Relaxed structures from a DFT study of B at the coincidence interface of Rh(111) with Ta-terminated WC-type TaN(0001)

They can include metastable forms and reference structures, such as a clean host or a free molecule. Learned potentials proposed many of the starting structures, and made any amorphous part.

A slab (BN39Rh96Ta52, net moment 3.3 μB), relaxed in r2SCAN with the first 42 atoms held:
188
Lattice="10.7495 0 0 -5.3747 9.3093 0 0 0 34.85" pbc="T T F"
N 0.803 2.876 13.643
N 3.677 3.555 13.647
N -1.272 5.027 13.647
N 1.627 5.719 13.626
N 4.501 6.427 13.643
N -0.423 7.855 13.643
N 2.477 8.576 13.647
N 10.725 0.002 13.669
N 2.876 0.699 13.669
N 5.783 1.403 13.678
N 8.663 2.167 13.678
N 6.561 4.279 13.678
N -3.345 7.148 13.669
Ta 4.581 0.181 15.133
Ta 7.5 0.917 15.143
Ta -0.427 1.738 15.133
Ta 2.408 2.373 15.134
Ta 5.281 3.034 15.143
Ta 8.224 3.897 15.143
Ta 0.376 4.587 15.11
Ta 3.234 5.202 15.11
Ta 6.103 5.931 15.133
Ta -1.661 6.716 15.134
Ta 1.272 7.369 15.11
Ta 4.135 8.069 15.134
Ta -3.747 8.822 15.115
Rh 1.627 5.719 17.247
Rh 1.612 1.021 17.314
Rh 0.365 3.272 17.317
Rh 3.107 3.513 17.302
Rh -1.023 5.542 17.302
Rh 4.377 5.85 17.317
Rh 0.139 8.036 17.317
Rh -2.434 8.082 17.314
Rh 2.798 8.104 17.302
Rh 5.704 8.055 17.314
Rh 9.627 0.943 17.37
Rh 4.24 1.18 17.37
Rh 7.139 5.726 17.37
Rh 6.875 1.106 17.512
Rh 8.373 3.261 17.512
Rh 5.757 3.482 17.512
B 9.068 0.469 5.216
Ta 4.518 0.225 6.511
Ta 7.366 0.959 6.491
Ta -0.405 1.697 6.49
Ta 2.457 2.38 6.503
Ta 5.345 3.094 6.505
Ta 8.227 3.863 6.499
Ta 0.384 4.531 6.507
Ta 3.283 5.237 6.501
Ta 6.181 5.957 6.511
Ta -1.681 6.674 6.515
Ta 1.174 7.352 6.495
Ta 4.121 8.057 6.489
Ta -3.694 8.807 6.499
N 8.653 2.146 7.947
N 2.451 8.58 7.944
N 5.356 9.3 7.946
N 2.876 0.701 7.969
N 5.733 1.432 7.972
N 0.823 2.875 7.969
N 3.695 3.569 7.968
N 6.588 4.296 7.97
N -1.275 5.007 7.971
N 1.619 5.714 7.963
N 4.528 6.405 7.969
N -3.329 7.155 7.972
N -0.441 7.86 7.97
Ta 4.523 0.227 9.376
Ta 7.419 0.946 9.364
Ta -0.441 1.661 9.363
Ta 2.456 2.376 9.371
Ta 5.348 3.093 9.374
Ta 8.241 3.808 9.37
Ta 0.384 4.526 9.369
Ta 3.28 5.24 9.366
Ta 6.174 5.959 9.376
Ta -1.682 6.675 9.378
Ta 1.218 7.392 9.362
Ta 4.108 8.11 9.36
Ta -3.75 8.824 9.37
N 2.869 0.703 10.81
N 5.767 1.421 10.811
N 8.656 2.14 10.806
N 0.799 2.853 10.803
N 3.696 3.566 10.803
N 6.586 4.285 10.812
N -1.273 5.003 10.807
N 1.626 5.72 10.795
N 4.52 6.437 10.803
N -3.338 7.152 10.813
N -0.439 7.867 10.806
N 2.46 8.589 10.798
N 5.347 9.304 10.804
Ta -0.439 1.67 12.247
Ta 2.455 2.373 12.247
Ta 0.384 4.53 12.237
Ta 3.279 5.238 12.236
Ta -1.685 6.675 12.249
Ta 1.219 7.391 12.235
Ta 4.111 8.11 12.243
Ta 4.529 0.224 12.252
Ta 7.423 0.948 12.253
Ta 5.348 3.086 12.257
Ta 8.236 3.814 12.256
Ta 6.167 5.955 12.252
Ta -3.748 8.823 12.251
Rh 0.274 0.275 19.592
Rh 2.964 0.301 19.591
Rh 5.601 0.265 19.64
Rh 8.288 0.276 19.634
Rh -1.013 2.578 19.64
Rh 1.667 2.634 19.6
Rh 4.332 2.67 19.634
Rh -2.367 4.899 19.634
Rh 0.312 4.918 19.601
Rh 2.974 4.98 19.601
Rh 5.664 5.003 19.641
Rh -1.064 7.224 19.601
Rh -3.734 7.269 19.592
Rh 1.59 7.255 19.601
Rh 4.275 7.295 19.6
Rh 7.001 2.615 19.704
Rh 0.3 1.824 21.802
Rh 2.976 1.841 21.803
Rh 5.645 1.84 21.83
Rh 8.347 1.827 21.83
Rh -1.044 4.145 21.812
Rh 1.641 4.162 21.799
Rh 4.321 4.19 21.812
Rh 7.008 4.174 21.83
Rh -2.406 6.485 21.803
Rh 0.271 6.481 21.799
Rh 2.963 6.507 21.799
Rh 5.658 6.516 21.802
Rh -3.75 8.82 21.792
Rh -1.084 8.811 21.803
Rh 1.598 8.815 21.812
Rh 4.306 8.823 21.803
Rh 1.63 1.06 24.012
Rh 4.309 1.055 24.011
Rh 6.999 1.057 24.013
Rh 9.697 1.061 24.01
Rh 0.291 3.388 24.007
Rh 2.972 3.391 24.005
Rh 5.655 3.393 24.013
Rh 8.35 3.389 24.013
Rh -1.061 5.714 24.005
Rh 1.626 5.716 23.997
Rh 4.31 5.724 24.007
Rh 6.998 5.724 24.011
Rh -2.408 8.041 24.012
Rh 0.278 8.037 24.007
Rh 2.967 8.044 24.005
Rh 5.657 8.047 24.011
Rh 0.282 0.286 26.194
Rh 2.967 0.284 26.195
Rh 5.654 0.284 26.188
Rh 8.344 0.286 26.187
Rh -1.061 2.613 26.187
Rh 1.627 2.612 26.19
Rh 4.311 2.612 26.187
Rh 6.999 2.613 26.187
Rh -2.408 4.942 26.187
Rh 0.281 4.94 26.187
Rh 2.967 4.942 26.187
Rh 5.654 4.942 26.188
Rh -3.752 7.269 26.194
Rh -1.066 7.266 26.19
Rh 1.623 7.267 26.187
Rh 4.31 7.271 26.189
Rh 0.285 1.839 28.345
Rh 2.974 1.836 28.346
Rh 5.659 1.836 28.342
Rh 8.347 1.838 28.342
Rh -1.059 4.164 28.342
Rh 1.63 4.165 28.341
Rh 4.316 4.165 28.341
Rh 7.001 4.165 28.342
Rh -2.405 6.49 28.346
Rh 0.283 6.49 28.341
Rh 2.97 6.493 28.341
Rh 5.656 6.492 28.345
Rh -3.747 8.82 28.35
Rh -1.059 8.817 28.345
Rh 1.627 8.819 28.341
Rh 4.314 8.822 28.346

A slab (BN39Rh96Ta52, net moment 3.7 μB), relaxed in r2SCAN with the first 42 atoms held:
188
Lattice="10.7495 0 0 -5.3747 9.3093 0 0 0 34.85" pbc="T T F"
N 0.803 2.876 13.643
N 3.677 3.555 13.647
N -1.272 5.027 13.647
N 1.627 5.719 13.626
N 4.501 6.427 13.643
N -0.423 7.855 13.643
N 2.477 8.576 13.647
N 10.725 0.002 13.669
N 2.876 0.699 13.669
N 5.783 1.403 13.678
N 8.663 2.167 13.678
N 6.561 4.279 13.678
N -3.345 7.148 13.669
Ta 4.581 0.181 15.133
Ta 7.5 0.917 15.143
Ta -0.427 1.738 15.133
Ta 2.408 2.373 15.134
Ta 5.281 3.034 15.143
Ta 8.224 3.897 15.143
Ta 0.376 4.587 15.11
Ta 3.234 5.202 15.11
Ta 6.103 5.931 15.133
Ta -1.661 6.716 15.134
Ta 1.272 7.369 15.11
Ta 4.135 8.069 15.134
Ta -3.747 8.822 15.115
Rh 1.627 5.719 17.247
Rh 1.612 1.021 17.314
Rh 0.365 3.272 17.317
Rh 3.107 3.513 17.302
Rh -1.023 5.542 17.302
Rh 4.377 5.85 17.317
Rh 0.139 8.036 17.317
Rh -2.434 8.082 17.314
Rh 2.798 8.104 17.302
Rh 5.704 8.055 17.314
Rh 9.627 0.943 17.37
Rh 4.24 1.18 17.37
Rh 7.139 5.726 17.37
Rh 6.875 1.106 17.512
Rh 8.373 3.261 17.512
Rh 5.757 3.482 17.512
B 5.348 9.3 5.139
Ta 4.558 0.234 6.508
Ta 7.444 0.939 6.511
Ta -0.451 1.694 6.46
Ta 2.434 2.355 6.509
Ta 5.349 3.093 6.506
Ta 8.219 3.838 6.509
Ta 0.387 4.541 6.507
Ta 3.267 5.207 6.504
Ta 6.167 5.986 6.51
Ta -1.668 6.666 6.509
Ta 1.199 7.385 6.506
Ta 4.085 8.081 6.458
Ta -3.715 8.814 6.46
N 2.888 0.721 7.975
N 5.769 1.422 7.966
N 8.632 2.149 7.976
N 0.815 2.867 7.975
N 3.692 3.564 7.963
N 6.585 4.292 7.966
N -1.273 5.01 7.974
N 1.623 5.712 7.97
N 4.525 6.41 7.973
N -3.332 7.133 7.977
N -0.433 7.868 7.973
N 2.437 8.592 7.975
N 5.349 9.301 7.97
Ta 4.524 0.229 9.373
Ta 7.417 0.948 9.373
Ta -0.44 1.662 9.358
Ta 2.456 2.375 9.369
Ta 5.348 3.092 9.372
Ta 8.239 3.812 9.374
Ta 0.385 4.525 9.369
Ta 3.281 5.239 9.366
Ta 6.172 5.957 9.372
Ta -1.683 6.676 9.373
Ta 1.217 7.391 9.369
Ta 4.11 8.107 9.355
Ta -3.748 8.823 9.358
N 2.869 0.702 10.81
N 5.767 1.421 10.814
N 8.657 2.143 10.812
N 0.799 2.853 10.804
N 3.695 3.564 10.806
N 6.584 4.286 10.814
N -1.273 5.005 10.809
N 1.627 5.718 10.8
N 4.52 6.437 10.804
N -3.338 7.153 10.811
N -0.439 7.868 10.809
N 2.461 8.587 10.805
N 5.349 9.303 10.802
Ta -0.439 1.669 12.246
Ta 2.455 2.372 12.246
Ta 0.384 4.529 12.237
Ta 3.279 5.237 12.236
Ta -1.685 6.676 12.248
Ta 1.22 7.391 12.237
Ta 4.111 8.11 12.242
Ta -3.748 8.823 12.247
Ta 4.528 0.224 12.251
Ta 7.424 0.948 12.256
Ta 5.347 3.086 12.256
Ta 8.236 3.815 12.256
Ta 6.167 5.956 12.25
Rh 0.276 0.277 19.592
Rh 2.966 0.302 19.591
Rh 5.604 0.266 19.64
Rh 8.291 0.278 19.634
Rh -1.011 2.58 19.64
Rh 1.669 2.636 19.6
Rh 4.334 2.671 19.633
Rh -2.364 4.9 19.634
Rh 0.315 4.92 19.601
Rh 2.977 4.982 19.601
Rh 5.668 5.004 19.64
Rh -1.062 7.226 19.601
Rh -3.732 7.27 19.592
Rh 1.592 7.257 19.601
Rh 4.278 7.297 19.6
Rh 7.003 2.616 19.703
Rh 0.304 1.826 21.802
Rh 2.979 1.844 21.803
Rh 5.648 1.843 21.83
Rh 8.351 1.829 21.829
Rh -1.041 4.147 21.812
Rh 1.644 4.165 21.799
Rh 4.325 4.193 21.812
Rh 7.011 4.176 21.83
Rh -2.403 6.488 21.803
Rh 0.275 6.483 21.799
Rh 2.967 6.51 21.799
Rh 5.662 6.518 21.802
Rh -3.746 8.822 21.792
Rh -1.08 8.813 21.802
Rh 1.602 8.817 21.812
Rh 4.309 8.826 21.802
Rh 1.634 1.063 24.012
Rh 4.313 1.057 24.011
Rh 7.003 1.06 24.013
Rh 9.701 1.063 24.01
Rh 0.295 3.391 24.007
Rh 2.976 3.393 24.005
Rh 5.659 3.396 24.013
Rh 8.354 3.392 24.013
Rh -1.056 5.717 24.005
Rh 1.63 5.719 23.997
Rh 4.314 5.727 24.007
Rh 7.002 5.727 24.011
Rh -2.403 8.044 24.012
Rh 0.282 8.04 24.007
Rh 2.971 8.047 24.005
Rh 5.661 8.05 24.012
Rh 0.287 0.289 26.194
Rh 2.972 0.287 26.194
Rh 5.658 0.287 26.188
Rh 8.349 0.289 26.187
Rh -1.057 2.616 26.187
Rh 1.632 2.615 26.19
Rh 4.315 2.615 26.187
Rh 7.003 2.616 26.187
Rh -2.404 4.945 26.187
Rh 0.285 4.943 26.187
Rh 2.972 4.945 26.186
Rh 5.658 4.945 26.188
Rh -3.748 7.272 26.194
Rh -1.062 7.269 26.19
Rh 1.627 7.27 26.187
Rh 4.315 7.274 26.189
Rh 0.29 1.842 28.344
Rh 2.979 1.839 28.345
Rh 5.664 1.839 28.341
Rh 8.352 1.841 28.341
Rh -1.054 4.167 28.341
Rh 1.635 4.168 28.34
Rh 4.321 4.168 28.341
Rh 7.006 4.168 28.341
Rh -2.4 6.494 28.345
Rh 0.288 6.493 28.34
Rh 2.975 6.496 28.34
Rh 5.661 6.495 28.345
Rh -3.742 8.823 28.349
Rh -1.054 8.82 28.345
Rh 1.632 8.822 28.341
Rh 4.319 8.825 28.346

A slab (BN39Rh96Ta52, net moment 8.6 μB), relaxed in r2SCAN with the first 42 atoms held:
188
Lattice="10.7495 0 0 -5.3747 9.3093 0 0 0 34.85" pbc="T T F"
N 0.803 2.876 13.643
N 3.677 3.555 13.647
N -1.272 5.027 13.647
N 1.627 5.719 13.626
N 4.501 6.427 13.643
N -0.423 7.855 13.643
N 2.477 8.576 13.647
N 10.725 0.002 13.669
N 2.876 0.699 13.669
N 5.783 1.403 13.678
N 8.663 2.167 13.678
N 6.561 4.279 13.678
N -3.345 7.148 13.669
Ta 4.581 0.181 15.133
Ta 7.5 0.917 15.143
Ta -0.427 1.738 15.133
Ta 2.408 2.373 15.134
Ta 5.281 3.034 15.143
Ta 8.224 3.897 15.143
Ta 0.376 4.587 15.11
Ta 3.234 5.202 15.11
Ta 6.103 5.931 15.133
Ta -1.661 6.716 15.134
Ta 1.272 7.369 15.11
Ta 4.135 8.069 15.134
Ta -3.747 8.822 15.115
Rh 1.627 5.719 17.247
Rh 1.612 1.021 17.314
Rh 0.365 3.272 17.317
Rh 3.107 3.513 17.302
Rh -1.023 5.542 17.302
Rh 4.377 5.85 17.317
Rh 0.139 8.036 17.317
Rh -2.434 8.082 17.314
Rh 2.798 8.104 17.302
Rh 5.704 8.055 17.314
Rh 9.627 0.943 17.37
Rh 4.24 1.18 17.37
Rh 7.139 5.726 17.37
Rh 6.875 1.106 17.512
Rh 8.373 3.261 17.512
Rh 5.757 3.482 17.512
Ta 4.521 0.229 6.504
Ta 7.415 0.946 6.505
Ta -0.44 1.661 6.504
Ta 2.454 2.376 6.503
Ta 5.349 3.093 6.505
Ta 8.241 3.809 6.505
Ta 0.386 4.525 6.5
Ta 3.281 5.241 6.5
Ta 6.175 5.957 6.504
Ta -1.681 6.674 6.503
Ta 1.213 7.391 6.5
Ta 4.108 8.107 6.503
Ta -3.748 8.822 6.504
N 2.868 0.705 7.97
N 5.762 1.422 7.971
N 8.656 2.139 7.971
N 0.8 2.854 7.968
N 3.695 3.569 7.968
N 6.588 4.287 7.971
N -1.269 5.003 7.968
N 1.627 5.719 7.964
N 4.522 6.436 7.968
N -3.335 7.152 7.97
N -0.441 7.868 7.968
N 2.455 8.585 7.968
N 5.349 9.301 7.97
Ta 4.522 0.228 9.37
Ta 7.417 0.946 9.371
Ta -0.44 1.663 9.37
Ta 2.455 2.376 9.367
Ta 5.348 3.092 9.371
Ta 8.241 3.81 9.371
Ta 0.386 4.526 9.363
Ta 3.281 5.241 9.363
Ta 6.174 5.958 9.37
Ta -1.682 6.674 9.367
Ta 1.215 7.391 9.363
Ta 4.109 8.107 9.367
Ta -3.748 8.822 9.37
N 2.87 0.704 10.81
N 5.765 1.421 10.813
N 8.655 2.143 10.812
N 0.8 2.855 10.804
N 3.696 3.566 10.805
N 6.585 4.285 10.813
N -1.272 5.005 10.805
N 1.627 5.719 10.796
N 4.521 6.435 10.804
N -3.337 7.151 10.811
N -0.44 7.867 10.804
N 2.458 8.588 10.805
N 5.349 9.303 10.81
Ta -0.439 1.67 12.25
Ta 2.456 2.373 12.246
Ta 0.384 4.53 12.235
Ta 3.279 5.237 12.235
Ta -1.685 6.675 12.246
Ta 1.219 7.391 12.235
Ta 4.111 8.11 12.246
Ta 4.528 0.224 12.25
Ta 7.423 0.948 12.256
Ta 5.347 3.086 12.256
Ta 8.236 3.815 12.256
Ta 6.167 5.955 12.25
Ta -3.748 8.822 12.251
Rh 0.275 0.276 19.593
Rh 2.965 0.302 19.592
Rh 5.604 0.265 19.643
Rh 8.289 0.276 19.636
Rh -1.012 2.579 19.641
Rh 1.667 2.635 19.601
Rh 4.332 2.67 19.634
Rh -2.366 4.899 19.634
Rh 0.314 4.919 19.603
Rh 2.974 4.98 19.602
Rh 5.666 5.003 19.64
Rh -1.062 7.226 19.603
Rh -3.733 7.269 19.591
Rh 1.591 7.257 19.603
Rh 4.275 7.296 19.602
Rh 7.002 2.614 19.705
Rh 0.301 1.825 21.806
Rh 2.976 1.843 21.806
Rh 5.645 1.842 21.831
Rh 8.349 1.828 21.832
Rh -1.042 4.145 21.811
Rh 1.642 4.162 21.802
Rh 4.321 4.19 21.81
Rh 7.009 4.174 21.828
Rh -2.404 6.487 21.801
Rh 0.272 6.481 21.801
Rh 2.964 6.507 21.801
Rh 5.659 6.518 21.799
Rh -3.748 8.823 21.789
Rh -1.084 8.813 21.805
Rh 1.6 8.816 21.818
Rh 4.308 8.825 21.805
Rh 1.632 1.061 24.014
Rh 4.31 1.056 24.012
Rh 7 1.057 24.02
Rh 9.699 1.061 24.012
Rh 0.293 3.389 24.009
Rh 2.973 3.391 24.007
Rh 5.661 3.384 24.008
Rh 8.346 3.381 24.007
Rh -1.054 5.723 24
Rh 1.627 5.717 23.998
Rh 4.305 5.734 24
Rh 6.999 5.725 23.992
Rh -2.397 8.042 24.007
Rh 0.28 8.039 24.015
Rh 2.967 8.046 24.013
Rh 5.648 8.049 24.005
Rh 0.282 0.29 26.206
Rh 2.971 0.288 26.207
Rh 5.657 0.284 26.192
Rh 8.344 0.286 26.191
Rh -1.058 2.611 26.198
Rh 1.629 2.613 26.191
Rh 4.313 2.609 26.198
Rh 7.001 2.61 26.214
Rh -2.348 4.909 26.154
Rh 0.286 4.941 26.198
Rh 2.966 4.944 26.198
Rh 5.596 4.909 26.151
Rh -3.751 7.337 26.159
Rh -1.061 7.269 26.217
Rh 1.624 7.269 26.191
Rh 4.31 7.274 26.215
B 6.997 5.715 27.452
Rh 1.629 8.819 28.347
Rh 0.293 1.842 28.358
Rh 2.974 1.841 28.359
Rh 5.647 1.82 28.354
Rh 8.366 1.821 28.353
Rh -1.031 4.15 28.371
Rh 1.633 4.161 28.354
Rh 4.297 4.154 28.37
Rh 0.309 6.485 28.352
Rh 2.952 6.49 28.352
Rh -3.745 8.848 28.378
Rh -1.049 8.841 28.358
Rh 4.309 8.844 28.358
Rh 7.008 4.041 28.561
Rh -2.295 6.552 28.558
Rh 5.554 6.557 28.565

A slab (BN39Rh96Ta52, net moment 3.8 μB), relaxed in r2SCAN with the first 42 atoms held:
188
Lattice="10.7495 0 0 -5.3747 9.3093 0 0 0 34.85" pbc="T T F"
N 0.803 2.876 13.643
N 3.677 3.555 13.647
N -1.272 5.027 13.647
N 1.627 5.719 13.626
N 4.501 6.427 13.643
N -0.423 7.855 13.643
N 2.477 8.576 13.647
N 10.725 0.002 13.669
N 2.876 0.699 13.669
N 5.783 1.403 13.678
N 8.663 2.167 13.678
N 6.561 4.279 13.678
N -3.345 7.148 13.669
Ta 4.581 0.181 15.133
Ta 7.5 0.917 15.143
Ta -0.427 1.738 15.133
Ta 2.408 2.373 15.134
Ta 5.281 3.034 15.143
Ta 8.224 3.897 15.143
Ta 0.376 4.587 15.11
Ta 3.234 5.202 15.11
Ta 6.103 5.931 15.133
Ta -1.661 6.716 15.134
Ta 1.272 7.369 15.11
Ta 4.135 8.069 15.134
Ta -3.747 8.822 15.115
Rh 1.627 5.719 17.247
Rh 1.612 1.021 17.314
Rh 0.365 3.272 17.317
Rh 3.107 3.513 17.302
Rh -1.023 5.542 17.302
Rh 4.377 5.85 17.317
Rh 0.139 8.036 17.317
Rh -2.434 8.082 17.314
Rh 2.798 8.104 17.302
Rh 5.704 8.055 17.314
Rh 9.627 0.943 17.37
Rh 4.24 1.18 17.37
Rh 7.139 5.726 17.37
Rh 6.875 1.106 17.512
Rh 8.373 3.261 17.512
Rh 5.757 3.482 17.512
Ta 4.521 0.229 6.504
Ta 7.415 0.946 6.505
Ta -0.44 1.661 6.504
Ta 2.454 2.377 6.503
Ta 5.349 3.093 6.505
Ta 8.241 3.809 6.505
Ta 0.386 4.525 6.5
Ta 3.281 5.241 6.5
Ta 6.175 5.957 6.504
Ta -1.681 6.674 6.503
Ta 1.214 7.391 6.5
Ta 4.108 8.107 6.503
Ta -3.748 8.822 6.505
N 2.868 0.705 7.97
N 5.762 1.422 7.971
N 8.656 2.139 7.971
N 0.8 2.854 7.968
N 3.695 3.569 7.968
N 6.588 4.287 7.971
N -1.269 5.003 7.968
N 1.627 5.719 7.964
N 4.522 6.436 7.968
N -3.335 7.152 7.97
N -0.441 7.868 7.968
N 2.455 8.585 7.968
N 5.349 9.301 7.97
Ta 4.522 0.228 9.37
Ta 7.417 0.946 9.371
Ta -0.44 1.663 9.37
Ta 2.455 2.376 9.367
Ta 5.348 3.092 9.371
Ta 8.241 3.81 9.371
Ta 0.386 4.526 9.363
Ta 3.281 5.241 9.363
Ta 6.174 5.958 9.37
Ta -1.682 6.674 9.367
Ta 1.215 7.391 9.363
Ta 4.109 8.107 9.367
Ta -3.748 8.822 9.37
N 2.87 0.704 10.811
N 5.765 1.421 10.812
N 8.655 2.143 10.812
N 0.8 2.855 10.804
N 3.696 3.566 10.805
N 6.585 4.285 10.812
N -1.272 5.005 10.805
N 1.627 5.719 10.796
N 4.521 6.435 10.804
N -3.337 7.151 10.811
N -0.44 7.867 10.804
N 2.458 8.588 10.805
N 5.349 9.303 10.811
Ta 2.456 2.373 12.246
Ta 0.384 4.53 12.235
Ta 3.279 5.237 12.235
Ta -1.685 6.675 12.246
Ta 1.219 7.391 12.235
Ta 4.111 8.11 12.246
Ta 4.528 0.224 12.25
Ta 7.423 0.948 12.256
Ta -0.439 1.67 12.25
Ta 5.347 3.086 12.256
Ta 8.236 3.815 12.256
Ta 6.167 5.955 12.25
Ta -3.748 8.822 12.251
Rh 0.279 0.278 19.594
Rh 2.967 0.303 19.591
Rh 5.605 0.267 19.639
Rh 8.293 0.279 19.633
Rh -1.009 2.582 19.64
Rh 1.67 2.637 19.6
Rh 4.336 2.672 19.632
Rh -2.361 4.901 19.634
Rh 0.317 4.921 19.601
Rh 2.978 4.982 19.601
Rh 5.67 5.006 19.639
Rh -1.06 7.226 19.601
Rh -3.73 7.272 19.594
Rh 1.595 7.258 19.601
Rh 4.281 7.298 19.604
Rh 7.005 2.617 19.702
Rh 0.307 1.832 21.802
Rh 2.983 1.847 21.801
Rh 5.651 1.845 21.829
Rh 8.352 1.833 21.828
Rh -1.037 4.15 21.814
Rh 1.647 4.167 21.8
Rh 4.328 4.192 21.81
Rh 7.015 4.176 21.828
Rh -2.396 6.488 21.803
Rh 0.278 6.485 21.8
Rh 2.966 6.509 21.799
Rh 5.665 6.517 21.804
Rh -3.741 8.826 21.794
Rh -1.076 8.815 21.801
Rh 1.603 8.82 21.81
Rh 4.31 8.829 21.805
Rh 1.639 1.061 24.005
Rh 4.316 1.059 24.011
Rh 7.007 1.063 24.014
Rh 9.703 1.061 24.003
Rh 0.299 3.39 24.009
Rh 2.98 3.396 24.005
Rh 5.663 3.399 24.014
Rh 8.358 3.395 24.013
Rh -1.056 5.721 24.008
Rh 1.637 5.723 24
Rh 4.323 5.73 24
Rh 7.001 5.731 24.003
Rh 0.286 8.042 24.008
Rh -2.403 8.05 24.005
Rh 2.979 8.054 23.997
Rh 5.664 8.053 24.016
Rh 0.291 0.297 26.193
Rh 2.977 0.291 26.192
Rh 5.662 0.287 26.186
Rh 8.352 0.292 26.185
Rh -1.045 2.623 26.186
Rh 1.628 2.623 26.189
Rh 4.316 2.619 26.185
Rh 7.011 2.621 26.185
Rh 0.29 4.946 26.2
Rh 5.662 4.947 26.186
Rh -2.391 4.952 26.187
Rh 2.969 4.952 26.185
Rh -3.739 7.272 26.193
Rh -1.056 7.263 26.189
Rh 1.632 7.265 26.185
Rh 4.315 7.274 26.189
Rh 0.294 1.808 28.34
Rh 5.669 1.842 28.337
Rh 8.349 1.828 28.347
Rh 4.343 4.171 28.347
Rh 6.994 4.174 28.346
Rh -2.427 6.517 28.341
Rh 3.012 6.516 28.338
Rh 5.666 6.501 28.342
Rh -3.741 8.825 28.347
Rh -1.06 8.838 28.35
Rh 1.646 8.841 28.347
Rh 4.324 8.827 28.343
Rh 2.992 1.827 28.352
Rh -1.134 4.123 28.401
Rh 1.724 4.122 28.399
Rh 0.293 6.594 28.399
B 0.297 4.945 29.459
